Relaxed structures: amorphous Co47Fe28B25

A learned potential made each cell by melting and quenching, and DFT then relaxed it at 0 K.

A cell of the glass, with its volume free (25 B, 47 Co and 28 Fe atoms), relaxed in r2SCAN:
100
Lattice="9.9157 0 0 0 9.9157 0 0 0 9.9157" pbc="T T T"
Co 0.26 3.731 0.122
Co 3.872 8.816 0.148
B 7.548 9.255 0.222
Co 8.851 5.502 0.511
Co 8.839 7.858 0.505
Co 5.192 4.876 0.722
Fe 7.054 1.224 0.81
Co 2.649 4.741 0.758
B 0.893 1.277 0.917
B 5.04 0.46 1.216
B 3.515 3.08 1.249
Fe 1.006 8.916 1.324
B 0.901 5.304 1.401
Fe 7.348 3.696 1.501
Fe 2.896 0.913 1.636
Co 2.398 6.977 1.677
Co 5.284 2.523 1.806
Fe 7.28 6.368 1.841
Co 6.368 8.917 1.824
Co 4.793 7.038 1.852
Co 9.147 2.057 1.953
Co 1.439 2.992 1.961
B 4.266 9.031 2.127
B 3.85 5.22 2.303
Co 8.777 9.588 2.263
Co 0.011 6.852 2.389
Co 9.413 4.493 2.626
Fe 0.934 0.636 3.22
Co 7.099 1.227 3.21
Co 1.949 5.029 3.193
Fe 5.793 4.963 3.232
Co 4.666 0.733 3.268
Co 2.656 8.747 3.327
Co 3.172 2.633 3.382
B 6.147 7.044 3.406
B 8.908 1.505 3.999
B 3.897 4.332 3.969
Co 5.058 8.485 3.986
Co 7.887 6.127 4.118
Fe 3.904 6.429 4.12
Fe 7.501 8.611 4.07
Fe 0.619 2.917 4.223
Fe 8.032 3.433 4.159
Co 9.861 8.185 4.172
Fe 5.613 2.816 4.271
B 6.022 0.201 4.577
Fe 0.096 5.462 4.767
Fe 2.76 0.961 4.927
B 1.578 9.161 5.015
Co 1.912 7.08 5.104
B 6.699 4.635 5.169
Co 9.702 0.279 5.356
B 3.672 2.905 5.399
Fe 2.333 4.614 5.523
Fe 5.995 6.699 5.576
Fe 7.499 0.972 5.801
Co 4.921 1.253 5.838
Co 4.808 4.591 5.767
Fe 3.646 8.625 5.767
Fe 8.544 7.58 6.14
Co 1.679 2.553 6.32
Fe 9.087 2.63 6.317
B 0.735 8.288 6.314
Co 8.299 5.022 6.398
Co 6.108 9.029 6.354
Co 6.555 3.138 6.638
B 0.478 4.263 6.651
Fe 3.567 6.224 6.818
Co 1.454 0.196 6.963
Co 0.669 6.323 7
B 6.797 7.178 7.41
B 9.319 0.462 7.483
Co 4.013 2.928 7.514
Co 3.917 0.181 7.656
B 5.685 1.481 7.702
Co 2.473 8.055 7.812
B 2.468 1.618 7.946
Co 4.926 7.84 7.909
Co 5.858 5.343 7.995
Fe 2.12 4.529 8.128
Fe 7.835 8.931 8.089
Co 7.7 1.491 8.235
Co 0.332 2.101 8.325
B 9.875 4.93 8.309
Co 8.436 6.486 8.376
Co 0.195 8.445 8.352
Fe 8.17 3.898 8.527
Co 5.879 9.812 9.088
Fe 6.044 3.129 9.181
Co 1.867 0.181 9.333
B 3.955 3.989 9.293
Fe 3.705 6.411 9.399
Co 0.96 6.36 9.512
Fe 4.273 1.545 9.562
Co 2.278 2.611 9.638
Fe 6.348 7.276 9.688
B 2.065 7.988 9.741
Co 9.276 0.395 9.788
B 6.994 5.151 9.757
B 8.596 2.384 9.861

A cell of the glass, with its volume free (25 B, 47 Co and 28 Fe atoms), relaxed in r2SCAN:
100
Lattice="9.9447 0 0 0 9.9447 0 0 0 9.9447" pbc="T T T"
Co 3.906 8.643 0.043
Co 3.89 3.687 0.194
Fe 7.555 4.431 0.34
B 5.079 7.021 0.31
B 5.061 2.008 0.521
B 1.053 5.971 0.551
B 5.992 8.818 0.621
B 5.869 3.515 0.82
Fe 1.497 3.823 0.758
Co 7.037 6.89 0.804
Fe 7.153 1.437 0.975
Co 9.233 2.708 0.954
Co 3.282 6.177 0.959
Fe 1.622 8.016 1.232
Co 9.34 0.294 1.344
Fe 9.305 7.46 1.32
Fe 2.469 0.163 1.726
Co 4.972 0.311 1.705
Fe 9.316 5.075 1.676
Fe 5.313 5.271 1.772
B 0.918 1.801 1.895
Fe 2.914 2.419 2.084
Fe 5.141 7.786 2.235
Fe 7.385 8.746 2.416
Co 5.128 2.881 2.535
Co 1.36 5.791 2.5
Fe 7.539 3.294 2.753
B 9.48 1.791 2.924
Fe 7.351 5.877 2.866
B 6.204 1.275 2.967
Fe 0.804 3.557 3.24
B 3.831 9.174 3.21
Co 9.827 9.152 3.226
B 1.02 7.544 3.335
Co 3.286 4.618 3.425
Co 3.021 7.25 3.358
B 1.994 9.056 3.497
Co 7.988 0.798 3.59
B 4.824 6.275 3.567
B 8.946 4.62 3.656
Co 1.325 1.085 3.879
Co 4.004 1.188 3.947
Co 9.287 6.637 3.992
B 2.585 2.656 4.133
Co 5.65 4.612 4.246
Co 5.845 9.614 4.162
B 4.695 7.946 4.277
Co 6.57 7.138 4.567
Co 6.402 2.301 4.714
Co 8.947 2.738 4.744
Fe 1.561 5.971 4.939
Fe 8.241 8.712 5.03
B 9.808 4.671 5.174
Fe 4.159 3.187 5.345
Fe 7.654 4.717 5.344
Co 0.881 8.484 5.276
Co 3.234 9.067 5.266
B 7.39 0.664 5.485
Co 1.357 3.28 5.598
Fe 4.108 6.393 5.565
Fe 9.697 0.792 5.935
Co 2.641 1.358 6.054
Co 5.319 0.851 6.313
Co 5.36 8.402 6.297
Co 8.927 6.765 6.366
B 5.917 2.909 6.636
Co 2.889 4.775 6.641
Co 5.309 4.69 6.93
Co 6.589 6.547 6.853
B 1.803 9.588 6.855
Co 7.578 1.983 6.988
Co 0.564 5.243 7.059
Fe 2.037 7.375 7.093
Co 9.555 3.094 7.171
Co 7.387 9.422 7.181
Fe 9.702 8.812 7.473
Co 4.112 2.454 7.698
Fe 7.651 4.542 7.745
Co 3.849 9.482 7.683
B 2.298 0.959 8.006
Fe 1.908 3.058 8.146
Co 4.101 6.723 8.096
B 3.951 4.522 8.345
Fe 6.042 7.986 8.627
Fe 8.968 0.884 8.692
Co 8.128 6.631 8.712
Co 6.118 2.949 8.833
Fe 5.816 0.502 8.872
B 8.254 2.883 8.944
Co 2.182 5.348 8.875
Co 1.781 9.19 8.912
Fe 0.389 7.115 8.972
B 0.089 2.718 9.075
Co 9.696 4.706 9.219
Co 5.676 5.364 9.273
B 2.48 7.315 9.302
Co 3.488 1.118 9.666
Co 7.918 8.979 9.716
B 0.046 9.102 9.787
Co 1.191 1.354 9.92

A cell of the glass, with its volume free (25 B, 47 Co and 28 Fe atoms), relaxed in r2SCAN:
100
Lattice="9.9211 0 0 0 9.9211 0 0 0 9.9211" pbc="T T T"
Co 9.237 6.994 0.098
Fe 8.043 9.564 0.137
B 0.593 3.518 0.193
B 2.341 9.397 0.269
Co 3.707 0.877 0.366
Fe 4.321 3.238 0.472
Fe 1.061 5.474 0.524
Co 9.198 1.946 0.629
Co 8.603 4.392 0.637
Fe 6.483 7.712 0.574
B 2.306 3.742 0.71
Co 5.982 4.946 0.65
Co 5.818 0.082 0.78
Co 6.588 2.533 1.034
B 7.669 6.147 1.186
B 2.591 6.864 1.315
B 9.542 0.094 1.594
Fe 0.92 8.172 1.682
Co 1.638 0.744 1.827
Fe 4.674 6.553 1.813
B 2.861 2.612 1.992
Fe 3.609 8.917 2.003
Co 7.662 0.698 2.337
Fe 0.869 3.335 2.259
Co 2.901 4.928 2.322
Fe 8.378 8.208 2.289
B 1.28 6.206 2.448
Co 9.236 5.773 2.469
B 6.62 6.949 2.488
Co 4.301 1.332 2.673
B 9.739 1.626 2.713
Co 8.404 3.162 2.727
Fe 4.843 3.68 2.915
Fe 6.868 4.953 2.88
Co 5.903 8.806 2.903
B 6.533 2.327 3.063
Co 2.733 7.228 3.405
B 1.907 9.076 3.4
Co 0.017 9.782 3.553
Co 0.308 7.402 3.886
B 7.499 9.455 4.034
Co 2.712 3.401 4.104
Co 1.094 5.111 4.124
Fe 2.028 1.142 4.209
Fe 5.029 6.778 4.196
Co 7.629 6.982 4.282
Co 5.947 0.904 4.387
Co 3.898 9.344 4.4
Co 8.3 1.507 4.453
Co 8.615 4.743 4.6
Co 0.324 2.871 4.654
Co 6.613 3.374 4.749
B 6.533 5.353 5.035
Fe 4.129 2.052 5.324
Fe 8.924 8.774 5.335
Fe 4.389 4.698 5.392
Co 6.104 8.575 5.426
Co 2.552 6.411 5.522
Co 1.64 8.743 5.455
B 2.975 0.276 6.01
Co 0.152 0.81 5.979
Fe 9.835 6.461 5.988
Fe 7.369 0.486 6.315
Co 1.77 4.266 6.283
B 9.658 4.289 6.254
Co 8.316 2.702 6.485
Co 3.895 8.114 6.499
Fe 4.937 0.323 6.731
Fe 5.667 6.438 6.728
B 0.418 2.667 6.819
Fe 5.88 2.77 6.814
Co 7.65 4.986 6.771
Co 7.754 7.545 6.802
Co 2.239 1.928 6.857
B 3.655 3.569 6.957
B 1.957 7.642 7.229
Co 0.096 8.464 7.637
Fe 3.355 6.012 7.653
B 0.934 0.659 7.804
B 8.012 9.386 7.925
Fe 0.939 5.903 8.016
B 8.919 6.443 7.999
Co 2.642 9.596 8.048
Co 8.988 1.238 8.227
Co 5.109 4.536 8.231
Co 6.064 8.575 8.214
Fe 4.121 2.019 8.299
Co 9.723 3.832 8.347
Co 2.418 3.882 8.598
Fe 6.573 1.14 8.666
Fe 7.267 3.463 8.794
B 8.023 7.896 8.759
B 4.669 9.891 8.786
Co 7.15 6.046 8.862
B 5.176 6.475 9.155
Co 1.822 7.605 9.351
Fe 1.675 1.821 9.451
Fe 0.435 9.649 9.642
Co 4.096 8.137 9.702
Co 3.488 5.591 9.915

A cell of the glass, with its volume free (25 B, 47 Co and 28 Fe atoms), relaxed in r2SCAN:
100
Lattice="9.9177 0 0 0 9.9177 0 0 0 9.9177" pbc="T T T"
Fe 6.911 7.577 0.068
Co 6.682 0.256 0.245
B 7.507 2.125 0.338
Co 8.683 5.556 0.295
Co 4.559 9.042 0.424
Co 2.482 0.272 0.532
Fe 2.523 5.457 0.624
Co 8.967 8.641 0.587
Co 1.96 2.892 0.98
Fe 9.351 2.994 0.967
Fe 4.179 1.701 1.129
B 1.082 8.768 1.145
B 0.671 4.774 1.237
Co 7.241 3.856 1.32
B 6.761 5.866 1.333
Co 0.399 0.763 1.487
B 3.574 3.745 1.724
Co 4.834 5.202 1.701
B 7.258 8.921 1.786
Fe 0.751 6.934 1.937
Fe 3.288 7.431 1.921
Fe 8.005 1.101 2.183
Co 5.698 7.441 2.249
B 3.641 9.753 2.18
Co 5.592 0.223 2.369
Co 5.802 2.664 2.528
Fe 8.108 7.024 2.492
Co 9.228 4.903 2.725
B 2.701 2.686 2.837
Co 9.268 9.01 2.94
Co 0.598 2.82 3.04
Fe 2.123 5.098 3.021
Co 1.862 9.263 3.07
Fe 6.715 4.987 3.38
B 0.222 0.822 3.525
B 6.609 1.323 3.814
Co 8.166 2.947 3.774
Fe 4.304 3.933 3.776
B 2.407 7.285 3.802
Co 4.221 8.713 3.807
Fe 6.796 8.971 3.845
Co 3.825 1.258 3.862
B 1.82 1.365 3.966
Fe 4.288 6.332 4.164
B 8.517 5.96 4.311
Co 0.464 7.021 4.286
B 8.494 7.984 4.533
Fe 8.349 0.549 4.738
Co 2.323 3.269 4.752
Fe 6.69 6.803 4.934
Fe 0.16 4.58 5.009
Co 6.009 2.912 5.127
B 5.702 4.9 5.208
Fe 0.416 9.3 5.185
Fe 0.233 2.061 5.35
B 4.016 2.425 5.514
Co 5.958 0.597 5.558
Fe 2.143 5.872 5.604
Fe 2.609 8.51 5.584
B 4.062 0.207 5.788
Co 5.092 8.322 5.922
Co 2.405 1.191 6.04
Fe 7.869 4.664 5.996
B 5.053 6.129 6.214
Co 8.861 6.877 6.152
Co 4.015 4.34 6.309
Fe 8.028 2.224 6.438
Co 7.383 8.729 6.377
B 9.606 3.537 6.934
Co 1.745 3.646 6.898
B 1.3 9.854 7.07
Co 1.089 7.718 7.233
Co 9.139 9.845 7.176
Co 4.651 1.776 7.278
Co 3.736 7.138 7.341
Fe 6.084 3.818 7.425
Co 6.407 6.686 7.54
Co 9.874 5.426 7.571
Co 0.45 1.826 7.759
Co 3.302 9.542 7.82
Co 6.807 1.072 7.907
B 4.714 5.419 7.936
B 7.906 5.543 8.19
Co 2.39 5.557 8.153
Fe 5.623 8.866 8.189
Co 8.701 7.549 8.344
Fe 2.703 1.922 8.641
Co 8.223 3.444 8.594
B 7.761 9.272 8.699
Co 0.778 9.448 8.998
B 4.77 0.77 9.112
Fe 0.826 3.956 9.138
Co 3.903 3.988 9.332
Co 8.845 0.993 9.404
Co 6.311 5.049 9.417
Fe 2.574 7.872 9.427
Co 5.773 2.567 9.494
Co 0.631 6.732 9.528
B 0.846 1.716 9.695
Fe 4.613 6.645 9.672
